Relaxed structures: amorphous SiO2/HfO2 with an oxide layer of 75% Na and 25% Be

Each slab has the added oxide between SiO2 below and HfO2 above. Learned potentials melted, quenched and relaxed it. DFT then relaxed only its middle, for up to 12 steps.

A slab (Be2Hf24Na6O101Si24), relaxed in r2SCAN:
157
Lattice="10.5 0 0 0 10.5 0 0 0 28" pbc="T T F"
O 4.816 9.271 5.326
O 5.303 1.534 5.452
O 2.946 6.941 5.549
O 7.318 10.379 5.537
O 1.127 8.597 5.64
O 5.71 4.229 5.753
Si 5.718 0.02 5.9
O 1.994 0.681 5.969
O 5.503 6.865 6.034
Si 4.252 7.87 6.042
O 0.053 6.23 6.116
Si 1.434 7.113 6.235
O 9.991 10.393 6.243
Si 5.011 2.874 6.334
O 3.381 3.003 6.3
O 7.854 5.862 6.252
O 0.699 2.908 6.41
Si 8.499 0.38 6.549
O 8.59 2.023 6.527
Si 6.28 5.552 6.54
Si 1.025 9.971 6.468
Si 2.096 2.129 6.725
Si 9.253 5.872 7.084
Si 9.8 2.844 7.257
O 5.594 0.103 7.523
O 3.852 8.416 7.509
O 9.397 4.352 7.623
O 5.571 2.79 7.879
O 1.685 7.072 7.854
O 1.512 9.627 7.998
O 8.112 10.235 7.992
O 6.005 5.307 8.141
O 2.183 1.842 8.33
O 9.069 6.907 8.348
Si 2.499 8.381 8.39
O 10.091 1.973 8.593
Si 6.66 10.375 8.705
Si 5.738 3.947 9.018
Na 0.962 5.43 9.254
Si 1.071 2.191 9.449
O 6.085 9.086 9.499
O 6.775 1.05 9.743
O 4.257 4.051 9.813
Si 9.287 7.307 9.878
O 2.939 8.266 9.926
O 6.918 3.535 10.086
O 1.588 3.586 10.067
O 0.062 8.253 10.239
O 0.871 1.061 10.591
O 9.615 5.861 10.551
O 8.142 8.14 10.587
Si 7.285 2.104 10.835
O 2.442 5.917 10.916
Si 6.578 8.391 10.867
O 5.961 6.907 11.021
Si 3.196 4.389 11.107
O 8.867 1.838 11.182
Si 2.741 7.479 11.34
Si 10.234 1.149 11.745
Si 0.123 8.599 11.865
O 4.505 4.903 12.108
O 6.465 1.753 12.165
Si 9.547 5.8 12.188
O 1.688 8.379 12.191
O 6.367 9.322 12.186
O 10.066 10.08 12.234
Si 5.165 6.34 12.325
O 2.485 3.573 12.4
O 3.949 7.446 12.406
O 8.095 5.465 12.645
Be 6.104 0.349 12.671
O 0.19 4.82 12.738
O 9.907 7.363 12.67
O 0.297 2.101 12.926
Si 1.064 3.527 13.227
O 5.989 6.459 13.711
Be 7.208 5.406 13.87
O 5.655 0.26 14.108
Na 6.595 2.381 14.395
Hf 6.116 8.844 14.501
O 1.209 3.643 14.816
Na 3.416 0.97 14.93
O 7.677 4.464 14.946
Na 9.403 6.444 15.043
Na 3.364 6.385 15.056
O 7.922 8.285 15.087
O 4.398 8.31 15.163
O 2.957 2.452 16.636
O 6.101 2.687 16.605
O 6.211 9.475 16.6
O 2.598 10.234 16.75
O 9.828 4.842 16.82
O 9.942 7.631 16.846
O 9.899 10.191 16.797
Hf 1.191 3.753 16.878
Hf 7.726 3.949 16.855
O 2.827 4.999 16.859
O 5.996 5.205 16.938
O 2.536 7.667 16.891
Hf 8.221 8.954 16.998
Hf 4.234 8.977 17.1
Hf 4.49 3.608 17.363
Hf 0.986 8.892 17.383
O 8.625 2.287 17.495
O 0.904 2.191 18.117
O 7.868 7.393 18.218
Na 6.251 1.015 18.299
Hf 9.711 0.967 18.397
Hf 2.777 1.113 18.373
Hf 9.778 6.203 18.369
O 4.571 7.462 18.369
Hf 2.703 6.312 18.451
Hf 6.199 6.306 18.532
O 4.303 2.331 18.799
O 1.036 4.921 18.759
O 7.95 4.914 18.794
O 0.946 7.452 18.837
O 4.231 10.144 18.779
O 8.15 10.144 18.766
O 4.417 5 18.948
O 1.006 10.216 18.907
O 2.708 0.846 20.529
O 6.204 0.843 20.53
O 9.709 0.842 20.535
O 2.71 6.096 20.537
O 6.206 6.092 20.54
O 9.706 6.092 20.539
O 2.703 3.569 20.732
O 6.205 3.568 20.731
O 9.709 3.565 20.73
O 2.704 8.821 20.734
O 6.207 8.815 20.73
O 9.706 8.816 20.726
Hf 0.956 4.681 21.024
Hf 4.455 4.683 21.024
Hf 7.958 4.682 21.022
Hf 0.955 9.932 21.016
Hf 4.457 9.93 21.017
Hf 7.955 9.931 21.016
Hf 2.705 2.093 22.116
Hf 6.204 2.095 22.114
Hf 9.706 2.096 22.117
Hf 2.705 7.346 22.121
Hf 6.207 7.344 22.121
Hf 9.706 7.348 22.119
O 0.963 0.8 22.489
O 4.457 0.8 22.489
O 7.949 0.803 22.486
O 0.954 3.24 22.549
O 4.452 3.24 22.545
O 7.957 3.242 22.542
O 4.456 6.049 22.499
O 0.962 6.053 22.493
O 7.958 6.052 22.495
O 0.951 8.493 22.543
O 4.457 8.49 22.543
O 7.957 8.494 22.543

A slab (Be2Hf24Na6O101Si24), relaxed in r2SCAN:
157
Lattice="10.5 0 0 0 10.5 0 0 0 28" pbc="T T F"
O 3.835 1.949 5.276
O 5.42 7.312 5.275
O 7.179 9.641 5.436
O 4.566 9.791 5.358
O 4.214 4.76 5.523
O 2.009 0.063 5.709
O 2.869 7.014 5.814
O 0.617 8.298 5.766
Si 5.799 8.831 5.841
O 9.753 10.49 5.768
Si 3.579 0.453 5.919
O 0.619 5.64 5.902
Si 4.319 6.324 6.018
O 7.817 1.751 6.125
Si 3.627 3.347 6.122
Si 8.202 0.136 6.248
O 2.006 3.444 6.3
Si 0.658 9.84 6.264
O 9.778 3.491 6.41
Si 1.352 7.005 6.362
Si 0.667 4.243 6.732
Si 8.435 2.931 7.11
O 5.976 8.555 7.434
O 3.978 0.544 7.497
O 4.425 3.103 7.518
O 7.401 4.099 7.633
O 4.625 6.351 7.621
O 8.092 10.269 7.843
O 0.725 9.852 7.873
O 1.272 7.04 7.996
O 0.771 4.534 8.331
Si 4.677 1.736 8.356
Si 5.634 7.336 8.447
O 8.822 2.155 8.477
O 6.238 1.427 8.68
Si 7.788 0.97 8.891
O 6.863 6.361 8.897
Si 0.993 8.525 8.894
Si 7.721 5.023 8.976
O 9.214 5.603 9.148
Na 2.861 5.682 9.205
O 2.511 8.722 9.523
Si 0.069 4.894 9.74
O 3.989 1.967 9.796
O 4.901 7.789 9.81
O 10.421 8.4 10.008
O 7.41 4.154 10.309
O 7.858 0.489 10.436
O 9.999 3.564 10.54
O 1.17 5.577 10.629
Si 3.737 8.678 10.551
O 4.355 10.118 10.847
Si 4.268 1.194 11.202
Na 8.708 8.762 11.344
Si 8.609 3.794 11.386
O 5.735 1.53 11.812
Na 0.963 7.402 11.797
Si 7.316 1.119 11.883
O 3.283 8.013 11.957
O 3.028 1.583 12.133
O 8.153 2.465 12.154
Na 1.201 4.109 12.34
O 8.96 4.945 12.411
O 7.661 0.049 13.005
O 9.663 7.549 13.1
Si 3.555 7.433 13.492
O 2.579 6.177 13.642
Si 2.459 1.812 13.669
O 0.858 2.002 13.701
O 5.144 7.206 13.664
Hf 9.169 5.714 14.236
Be 8.436 0.193 14.342
O 3.208 3.094 14.251
O 0.848 9.236 14.292
O 7.209 5.93 14.448
Si 9.984 8.381 14.436
O 2.859 0.483 14.485
O 0.568 4.595 14.46
O 3.273 8.522 14.675
Si 5.721 6.291 14.945
O 8.794 9.323 14.971
O 8.851 1.417 15.142
Si 2.195 9.653 15.117
O 4.643 5.109 15.157
Hf 10.384 2.819 15.339
Na 5.421 2.974 15.311
Hf 2.574 4.86 15.259
Na 5.448 9.263 15.336
O 8.874 4.205 15.543
O 9.882 7.22 15.574
O 5.718 7.168 16.297
O 1.593 3.034 16.537
O 4.762 0.401 16.66
O 2.003 6.065 16.67
O 1.927 9.934 16.668
O 7.122 9.892 16.818
O 7.003 2.889 17.067
Hf 8.604 8.391 17.102
Hf 8.126 1.129 17.205
O 7.957 6.42 17.237
O 9.64 2.587 17.428
Hf 3.486 1.565 17.515
O 4.454 3.249 17.492
Hf 8.332 4.479 17.47
O 9.618 10.263 17.622
Be 5.865 3.437 18.061
O 10.239 7.944 18.157
Hf 6.09 6.821 18.332
O 10.077 4.903 18.392
Hf 1.113 6.424 18.403
Hf 0.878 9.724 18.441
Hf 0.788 3.174 18.512
O 4.826 8.282 18.539
Hf 5.659 10.081 18.481
O 6.647 4.726 18.694
O 1.644 1.242 18.753
O 7.397 8.27 18.855
O 7.267 0.97 18.96
O 2.055 4.636 18.977
O 2.055 8.151 18.964
O 4.308 0.928 19.101
O 0.779 2.914 20.587
O 6.024 2.93 20.586
O 0.782 6.417 20.588
O 6.027 6.42 20.586
O 0.776 9.923 20.582
O 6.026 9.918 20.579
O 3.303 2.924 20.785
O 8.553 2.924 20.781
O 3.306 6.421 20.782
O 8.558 6.418 20.775
O 3.303 9.923 20.774
O 8.55 9.919 20.785
Hf 2.188 1.172 21.068
Hf 7.44 1.172 21.067
Hf 2.19 4.673 21.073
Hf 7.437 4.673 21.071
Hf 2.19 8.173 21.066
Hf 7.439 8.167 21.067
Hf 4.774 2.924 22.172
Hf 10.024 2.919 22.169
Hf 4.775 6.423 22.171
Hf 10.023 6.418 22.169
Hf 4.774 9.922 22.162
Hf 10.026 9.919 22.167
O 0.817 1.167 22.541
O 6.066 1.174 22.534
O 0.817 4.668 22.543
O 6.068 4.675 22.546
O 0.817 8.174 22.535
O 6.067 8.173 22.538
O 3.627 1.171 22.593
O 8.877 1.173 22.595
O 3.626 4.675 22.602
O 8.876 4.673 22.597
O 3.627 8.176 22.592
O 8.877 8.165 22.595

A slab (Be2Hf24Na6O101Si24), relaxed in r2SCAN:
157
Lattice="10.5 0 0 0 10.5 0 0 0 28" pbc="T T F"
O 3.696 0.195 5.319
O 1.957 2.213 5.357
O 0.95 10.071 5.406
O 6.264 9.827 5.519
O 7.103 7.134 5.693
O 8.821 9.131 5.702
Si 2.177 0.62 5.779
O 6.562 4.452 5.787
O 9.173 5.46 5.783
O 1.336 4.87 5.873
O 0.394 7.495 6.034
O 3.919 3.954 6.132
Si 7.304 8.705 6.147
Si 5.102 0.3 6.176
Si 2.313 3.588 6.223
Si 7.601 5.665 6.23
Si 10.387 9.056 6.19
O 5.554 1.892 6.295
Si 0.138 5.901 6.384
Si 5.445 3.518 6.59
O 2.238 0.575 7.388
O 10.259 9.547 7.733
O 4.855 10.169 7.66
O 2.057 3.175 7.771
O 6.982 8.707 7.761
O 7.612 5.646 7.852
O 0.058 5.784 7.998
O 5.776 3.847 8.18
Si 1.889 1.726 8.455
Si 5.565 8.991 8.525
O 4.657 7.613 8.565
O 0.335 1.472 8.852
Si 6.919 4.729 8.984
O 1.957 7.121 9.046
Si 10.296 10.442 9.061
Si 0.696 6.149 9.39
O 2.976 1.688 9.595
O 7.644 3.435 9.659
Si 3.44 7.346 9.659
O 5.826 9.594 9.998
O 0.958 9.773 10.034
O 8.964 10.407 9.97
O 1.338 4.857 10.152
O 9.939 6.786 10.19
O 7.195 5.85 10.257
O 3.719 5.928 10.533
O 3.309 8.743 10.476
Si 8.724 6.075 11.009
Si 3.345 1.785 11.138
O 4.908 1.399 11.24
Si 8.16 3.341 11.212
Si 2.54 4.92 11.226
Si 2.048 9.543 11.185
O 9.068 2.039 11.434
O 9.224 4.58 11.364
Si 5.703 10.469 11.361
Si 8.78 0.423 11.545
O 3.081 3.386 11.576
O 2.483 0.536 11.813
O 7.184 0.253 11.89
Na 5.647 5.496 12.015
O 6.995 3.532 12.285
O 1.621 8.47 12.336
O 8.639 6.928 12.358
O 1.997 5.716 12.532
O 4.862 9.697 12.509
O 9.655 10.396 12.731
O 6.343 7.624 12.947
O 3.858 7.263 13.122
Si 2.23 7.202 13.255
Si 5.014 8.377 13.446
Na 10.159 2.22 13.618
Si 7.635 6.909 13.668
Be 7.486 3.918 13.758
Na 10.218 8.601 13.87
O 7.106 5.425 13.984
O 8.239 2.965 14.637
O 1.565 7.396 14.66
O 8.32 7.802 14.787
Na 3.042 0.101 14.865
Na 7.511 0.175 14.852
O 4.952 8.797 14.943
O 1.176 1.505 15.179
Na 5.037 5.411 15.317
Be 0.154 0.465 15.621
O 0.222 9.491 16.105
O 9.427 1.027 16.368
O 3.346 3.936 16.457
O 6.589 1.45 16.632
O 10.298 3.706 16.592
O 6.481 3.987 16.555
O 3.359 6.696 16.609
O 6.564 6.699 16.647
O 3.399 1.408 16.712
Hf 8.346 2.812 16.652
O 3.121 9.204 16.664
O 6.767 9.226 16.702
Hf 1.652 2.759 16.775
O 10.157 6.786 16.761
Hf 1.499 7.933 16.82
Hf 8.303 7.834 16.905
Hf 4.94 8.144 16.973
Hf 4.967 2.724 17.155
Hf 10.236 5.248 18.106
Hf 3.107 0.036 18.198
Hf 6.768 0.131 18.18
Hf 10.138 0.088 18.154
O 8.424 4.239 18.181
Hf 6.657 5.337 18.183
Hf 3.22 5.394 18.159
O 1.536 4.226 18.302
O 8.613 9.35 18.28
O 1.361 1.5 18.4
O 1.334 9.409 18.402
O 4.928 9.535 18.416
O 4.903 4.208 18.537
O 8.43 1.476 18.623
O 1.522 6.731 18.552
O 8.326 6.697 18.605
O 4.945 6.778 18.635
O 5.014 1.488 18.711
O 3.18 0.341 20.282
O 6.685 0.341 20.282
O 10.184 0.34 20.283
O 3.188 5.591 20.282
O 6.69 5.591 20.279
O 10.185 5.59 20.281
O 3.189 2.868 20.482
O 6.691 2.869 20.479
O 10.188 2.869 20.48
O 3.188 8.12 20.477
O 6.687 8.119 20.474
O 10.188 8.118 20.477
Hf 1.437 1.757 20.768
Hf 4.94 1.758 20.767
Hf 8.438 1.756 20.768
Hf 1.438 7.007 20.764
Hf 4.937 7.007 20.762
Hf 8.438 7.007 20.761
Hf 3.189 4.342 21.869
Hf 6.691 4.346 21.867
Hf 10.188 4.342 21.868
Hf 3.186 9.594 21.867
Hf 6.686 9.591 21.866
Hf 10.186 9.593 21.867
O 1.435 0.388 22.241
O 4.935 0.389 22.239
O 8.436 0.389 22.243
O 1.439 5.638 22.237
O 4.94 5.639 22.236
O 8.438 5.642 22.24
O 1.437 3.196 22.296
O 4.941 3.199 22.293
O 8.439 3.2 22.293
O 1.437 8.447 22.289
O 4.938 8.447 22.29
O 8.435 8.448 22.286

A slab (Be2Hf24Na6O101Si24), relaxed in r2SCAN:
157
Lattice="10.5 0 0 0 10.5 0 0 0 28" pbc="T T F"
O 8.274 3.358 5.203
O 6.327 1.685 5.284
O 5.627 4.313 5.518
O 10.084 5.055 5.612
O 4.597 10.316 5.644
O 1.891 0.118 5.743
Si 6.782 3.162 5.775
O 0.167 2.249 5.917
O 9.786 10.264 6.044
Si 9.652 3.538 6.059
O 1.067 7.062 6.065
O 9.02 7.674 6.084
O 7.184 9.766 6.146
Si 5.993 0.391 6.212
O 3.271 8.268 6.284
Si 0.534 0.724 6.447
O 3.303 5.57 6.359
Si 10.114 6.482 6.422
Si 3.222 9.884 6.364
Si 8.67 9.215 6.575
Si 4.653 4.762 6.784
Si 2.508 6.942 6.777
O 6.888 3.154 7.403
O 4.352 3.371 7.621
O 9.363 3.619 7.642
O 5.704 0.952 7.736
O 5.41 5.811 7.75
O 3.261 10.345 7.916
O 9.987 6.098 8.014
O 0.81 0.624 8.076
Si 5.638 2.513 8.209
O 8.748 9.251 8.196
O 2.224 7.022 8.369
Si 9.175 4.836 8.681
O 6.569 7.898 8.694
O 7.698 5.417 8.945
Si 6.348 6.304 8.95
Si 2.168 0.381 8.966
Si 7.665 8.889 9.384
O 1.685 9.472 9.719
O 5.98 2.378 9.808
Si 2.007 7.896 9.772
O 7.187 10.417 9.761
O 2.58 1.48 9.984
O 9.766 4.287 10.088
Na 2.899 3.569 10.371
Si 7.078 1.327 10.501
O 5.782 6.248 10.465
O 8.531 2.032 10.613
O 0.782 7.266 10.655
O 3.321 7.793 10.73
O 7.877 7.996 10.716
Si 9.127 3.396 11.292
Si 6.242 7.355 11.598
O 5.883 8.978 11.722
Na 1.517 0.789 11.864
O 7.951 4.134 12.049
O 1.036 5.11 11.989
O 6.616 0.971 12.051
Si 0.805 6.698 12.17
O 10.29 2.958 12.41
Si 3.507 7.855 12.36
O 2.46 2.842 12.528
O 4.86 7.014 12.636
O 7.363 6.709 12.69
Si 6.649 9.971 12.719
Si 1.214 3.744 12.862
O 2.121 7.196 12.989
O 9.963 7.159 13.007
Be 7.484 5.126 13.063
O 3.411 9.306 13.121
O 8.147 9.303 13.124
Na 4.37 1.792 13.308
Si 8.488 7.703 13.425
O 5.978 10.109 14.165
O 1.269 4.312 14.394
Na 8.787 3.031 14.468
O 7.456 4.828 14.502
O 0.897 10.195 14.624
O 8.107 7.582 15.003
Hf 2.744 9.752 14.964
O 3.563 0.952 15.381
O 8.312 1.076 15.621
O 0.298 2.383 15.672
Hf 7.194 9.714 15.71
Si 1.255 3.652 15.875
Hf 10.267 0.512 16.057
Hf 7.75 5.758 16.214
O 2.58 8.672 16.643
O 2.666 3.301 16.652
O 9.125 9.376 16.686
O 6.031 0.635 16.825
O 8.544 3.855 16.825
O 0.717 4.75 16.935
O 6.065 8.634 16.867
Hf 4.127 1.826 17.123
O 5.714 3.077 17.113
Na 4.389 7.16 17.085
Na 0.476 7.179 17.242
O 6.166 5.749 17.276
Hf 7.55 2.052 17.462
O 1.416 0.632 17.583
O 8.972 6.303 17.697
O 9.566 1.181 17.99
Be 0.49 1.657 18.316
O 3.986 0.369 18.456
O 3.811 5.569 18.468
Hf 2.392 9.515 18.535
Hf 2.185 4.5 18.61
Hf 5.494 4.457 18.618
Hf 9.567 4.665 18.56
Hf 5.769 9.688 18.569
Hf 9.026 9.662 18.712
O 7.397 0.491 18.852
O 0.618 2.987 19.036
O 3.932 3.061 19.018
O 0.484 8.798 18.973
O 7.502 3.394 19.087
O 4.072 8.445 19.075
O 7.494 8.47 19.124
O 0.69 5.68 19.172
O 2.272 4.356 20.735
O 5.773 4.36 20.736
O 9.265 4.361 20.737
O 2.272 9.605 20.73
O 5.773 9.608 20.732
O 9.264 9.609 20.731
O 2.275 1.83 20.926
O 5.777 1.832 20.931
O 9.275 1.833 20.929
O 2.275 7.079 20.928
O 5.775 7.081 20.932
O 9.273 7.082 20.929
Hf 0.525 2.945 21.217
Hf 4.025 2.945 21.217
Hf 7.525 2.95 21.22
Hf 0.525 8.193 21.213
Hf 4.026 8.194 21.214
Hf 7.524 8.199 21.217
Hf 2.275 0.357 22.313
Hf 5.776 0.359 22.317
Hf 9.274 0.36 22.315
Hf 2.275 5.608 22.317
Hf 5.776 5.609 22.321
Hf 9.273 5.61 22.32
O 0.526 1.505 22.742
O 4.024 1.504 22.743
O 7.526 1.507 22.743
O 0.523 4.314 22.688
O 4.025 4.314 22.691
O 7.522 4.316 22.699
O 0.525 6.756 22.743
O 4.024 6.756 22.745
O 7.526 6.758 22.746
O 0.522 9.564 22.683
O 4.024 9.563 22.685
O 7.523 9.565 22.693

A slab (Be2Hf24Na6O101Si24), relaxed in r2SCAN:
157
Lattice="10.5 0 0 0 10.5 0 0 0 28" pbc="T T F"
O 10.432 10.447 5.003
O 2.629 0.649 5.104
O 0.204 5.222 5.101
O 7.85 9.579 5.126
O 2.8 4.302 5.221
O 0.784 2.546 5.281
O 5.471 4.987 5.333
O 8.093 5.905 5.292
O 6.049 7.687 5.485
O 9.876 7.841 5.455
O 5.212 10.276 5.5
Si 1.084 0.961 5.585
Si 1.238 4.073 5.682
Si 9.383 9.387 5.696
O 4.524 2.376 5.816
Si 6.55 6.152 5.799
Si 9.622 6.257 5.801
Si 4.257 4.004 5.916
Si 6.425 9.243 5.884
Si 4.026 0.804 5.972
O 1.032 0.646 7.172
O 1.184 4.244 7.294
O 9.28 9.691 7.301
O 6.723 6.075 7.394
O 9.85 6.064 7.42
O 3.598 0.367 7.506
O 4.113 4.438 7.473
O 6.734 9.429 7.486
Si 8.024 10.09 8.25
Si 2.177 0.593 8.294
O 7.815 1.216 8.34
Si 0.467 5.274 8.314
O 5.628 2.714 8.62
Si 4.653 3.964 8.925
Si 6.523 6.284 9.017
O 1.647 6.032 9.093
O 1.948 9.757 9.185
O 2.022 1.809 9.331
O 10.082 4.331 9.257
Si 6.903 2.097 9.381
O 5.765 7.649 9.479
O 5.543 5.119 9.589
O 8.033 9.494 9.715
O 7.941 5.911 9.803
O 7.917 3.25 9.923
Na 10.141 1.957 10.071
O 3.58 3.639 10.094
Si 8.787 4.583 10.206
O 6.322 1.272 10.614
Si 2.003 6.6 10.589
Si 1.211 9.42 10.591
O 10.276 10.168 10.632
Si 2.667 2.448 10.712
O 0.987 7.843 10.711
O 3.554 7 10.773
Si 4.965 7.864 10.94
Si 8.776 9.708 11.145
O 1.306 2.992 11.429
O 4.486 9.367 11.397
O 3.523 1.405 11.584
O 9.545 4.496 11.637
O 1.552 5.545 11.712
O 2.003 9.918 11.872
O 8.321 0.539 11.963
O 6.006 7.288 12.006
O 8.606 8.395 11.98
Si 6.875 1.342 12.176
Si 0.616 4.305 12.182
Na 5.854 4.793 12.339
Si 3.519 10.389 12.28
Be 7.353 7.778 12.646
O 7.07 2.814 12.713
O 5.859 0.571 13.178
O 0.554 4.118 13.738
O 4.624 3.586 13.78
O 3.424 10.328 13.895
O 7.525 7.752 14.147
Na 8.725 3.204 14.181
O 8.815 5.418 14.499
O 6.055 5.724 14.559
Na 9.444 9.073 14.64
Hf 5.512 2.064 14.69
Be 5.2 4.506 14.847
Si 7.532 6.325 14.939
Na 6.112 9.415 14.929
Hf 0.289 5.523 15.288
O 7.329 1.915 15.381
Na 4.007 6.692 15.544
O 0.381 7.457 15.475
O 2.232 5.135 15.892
Hf 2.855 10.333 15.898
O 4.773 0.797 16.114
O 5.312 3.761 16.151
O 0.855 10.171 16.166
O 7.974 9.778 16.276
O 7.778 6.617 16.499
O 2.849 8.444 16.565
O 2.508 1.478 17.036
O 5.564 8.22 17.023
O 10.411 5.017 17.114
Hf 7.636 1.093 17.155
Hf 0.751 8.323 17.293
O 9.45 1.691 17.36
Hf 7.502 8.367 17.631
Hf 2.359 4.852 17.812
O 4.202 5.92 17.79
O 7.654 4.228 17.89
Hf 0.713 1.288 17.983
O 9.487 7.722 17.992
O 6.167 2.204 18.099
Hf 5.657 4.346 18.064
Hf 4.335 1.458 18.237
Hf 8.919 5.573 18.349
Hf 4.074 8.044 18.257
O 3.798 3.402 18.446
O 1.749 6.782 18.439
O 3.861 10.049 18.42
O 1.236 3.183 18.646
O 1.02 9.926 18.678
O 7.058 10.141 18.675
O 7.227 6.69 18.933
O 5.146 8.257 20.039
O 10.243 5.186 20.054
O 5.238 4.966 20.194
O 0.015 1.321 20.261
O 2.459 8.358 20.34
O 5.271 1.393 20.397
O 2.536 4.896 20.399
O 0.048 8.264 20.423
O 2.476 1.24 20.486
Hf 1.636 3.104 20.627
Hf 1.429 6.559 20.646
Hf 6.463 10.053 20.633
O 7.731 4.597 20.689
Hf 1.347 10.055 20.71
Hf 6.672 6.423 20.817
O 7.707 8.449 20.86
O 7.782 0.965 21.285
Hf 6.583 2.902 21.775
Hf 3.946 8.331 21.754
Hf 9.31 4.782 21.873
Hf 4.065 5.032 21.909
Hf 9.368 8.124 21.911
Hf 3.998 1.145 22.007
Hf 9.543 1.445 22.006
O 3.222 3.109 22.078
O 0.306 3.108 22.153
O 0.116 6.534 22.215
O 2.803 6.649 22.244
O 5.294 6.861 22.191
O 5.241 9.868 22.203
O 8.176 6.474 22.334
O 2.691 9.991 22.316
O 10.214 10.019 22.359
O 8.393 3.054 22.715
O 5.754 4.388 22.695
O 5.524 1.835 23.015

A slab (Be2Hf24Na6O101Si24), relaxed in r2SCAN:
157
Lattice="10.5 0 0 0 10.5 0 0 0 28" pbc="T T F"
O 8.019 7.15 5.175
O 6.321 9.27 5.281
O 5.318 6.712 5.427
O 8.17 0.663 5.631
O 4.869 4.063 5.568
O 5.598 1.404 5.803
O 0.346 6.641 5.823
Si 6.573 7.713 5.754
O 3.066 2.214 5.981
Si 6.651 0.181 6.068
O 2.818 5.676 6.074
O 0.367 1.914 6.219
Si 4.449 5.534 6.168
Si 9.285 6.987 6.214
Si 4.62 2.615 6.301
O 8.524 3.012 6.4
Si 9.27 1.555 6.496
O 1.88 10.378 6.546
Si 1.857 1.486 6.778
Si 1.638 6.504 6.825
O 9.398 8.479 6.866
O 8.886 5.684 7.096
O 2.342 7.92 7.144
O 6.735 7.722 7.373
Si 8.494 4.187 7.513
O 6.513 10.289 7.666
O 9.37 0.597 7.819
O 4.791 5.529 7.763
Si 1.972 9.331 7.779
O 4.869 2.918 7.902
Si 9.541 9.507 8.122
O 7.057 4.287 8.213
O 1.124 5.967 8.291
O 2.27 1.735 8.366
O 9.59 3.572 8.541
Si 6.81 8.898 8.483
Si 5.484 4.293 8.558
O 0.569 9.319 8.616
O 3.149 9.835 8.771
O 8.326 9.067 9.097
Na 6.203 1.331 9.15
Si 2.922 0.766 9.547
O 5.778 8.723 9.653
Si 1.145 5.892 9.901
O 5.383 4.322 10.142
Si 9.466 3.989 10.161
O 4.323 1.109 10.273
O 10.091 5.503 10.32
O 2.061 4.665 10.383
O 1.815 0.798 10.724
O 7.953 4.164 10.739
O 1.656 7.216 10.665
O 10.204 2.913 11.095
O 6.341 2.082 11.154
Si 6.465 3.683 11.218
Si 5.605 8.565 11.308
O 4.019 8.179 11.479
Si 5.108 1.032 11.91
O 3.05 2.935 11.858
Si 2.708 7.385 11.95
O 6.595 7.511 11.908
O 5.851 10.088 11.862
Si 2.457 4.438 11.977
Si 2.36 1.457 12.113
Na 8.582 6.578 12.076
O 3.173 5.842 12.375
O 3.573 0.569 12.651
Si 0.107 2.979 12.693
O 6.082 4.248 12.664
O 1.064 4.304 12.847
O 1.032 1.667 13.03
O 1.923 8.069 13.156
O 5.487 1.791 13.386
O 9.335 3.021 13.625
Na 5.955 6.37 13.694
Si 5.371 3.337 13.908
O 3.941 3.867 14.237
O 8.349 5.769 14.248
Na 4.437 0.42 14.929
O 6.446 3.543 15.111
Hf 8.345 3.879 15.127
O 10.065 8.306 15.129
Hf 1.693 8.502 15.119
O 3.812 8.709 15.307
Na 9.716 0.26 15.482
O 6.748 7.859 15.585
Na 2.893 5.027 15.687
Hf 8.598 7.125 15.714
O 1.886 7.051 16.346
O 1.516 10.13 16.265
O 8.862 2.302 16.371
O 8.858 5.155 16.624
Hf 5.054 7.981 16.609
O 5.72 0.85 16.861
O 4.904 6.025 16.891
O 8.317 10.231 17.408
O 1.713 4.904 17.576
Be 6.695 10.332 17.656
O 8.685 7.385 17.816
O 1.746 1.805 17.868
O 5.8 9.107 18.136
Hf 8.679 1.882 18.234
Hf 1.807 10.338 18.209
O 6.759 3.338 18.334
Hf 1.855 6.882 18.304
O 3.252 8.617 18.33
Hf 5.282 1.868 18.43
O 3.934 3.371 18.514
Hf 5.2 4.98 18.544
O 0.574 8.627 18.47
Hf 8.822 5.31 18.583
O 9.932 3.419 18.72
Hf 1.584 3.474 18.772
Hf 9.181 9.073 18.754
O 10.231 0.544 19.04
Be 4.497 9.455 18.999
O 3.76 0.467 19.079
O 6.976 0.84 19.138
O 6.945 5.887 19.159
O 3.521 6.021 19.198
O 0.057 6.092 19.194
O 1.716 9.845 20.748
O 5.226 9.846 20.749
O 8.721 9.847 20.748
O 1.721 4.593 20.753
O 5.217 4.595 20.755
O 8.726 4.597 20.755
O 1.725 1.873 20.936
O 5.22 1.874 20.941
O 8.722 1.873 20.941
O 1.722 7.119 20.946
O 5.221 7.121 20.943
O 8.72 7.122 20.944
Hf 3.471 0.755 21.227
Hf 6.971 0.756 21.229
Hf 10.473 0.754 21.228
Hf 3.471 6.002 21.238
Hf 6.97 6.005 21.235
Hf 10.471 6.003 21.238
Hf 1.724 3.337 22.334
Hf 5.22 3.338 22.336
Hf 8.724 3.338 22.334
Hf 1.721 8.589 22.332
Hf 5.222 8.59 22.332
Hf 8.721 8.593 22.333
O 3.467 4.629 22.712
O 6.971 4.632 22.706
O 10.476 4.631 22.712
O 3.469 9.879 22.695
O 6.973 9.885 22.704
O 10.47 9.883 22.703
O 3.471 2.185 22.761
O 6.971 2.191 22.757
O 10.475 2.188 22.755
O 3.473 7.439 22.764
O 6.97 7.442 22.761
O 10.469 7.441 22.761
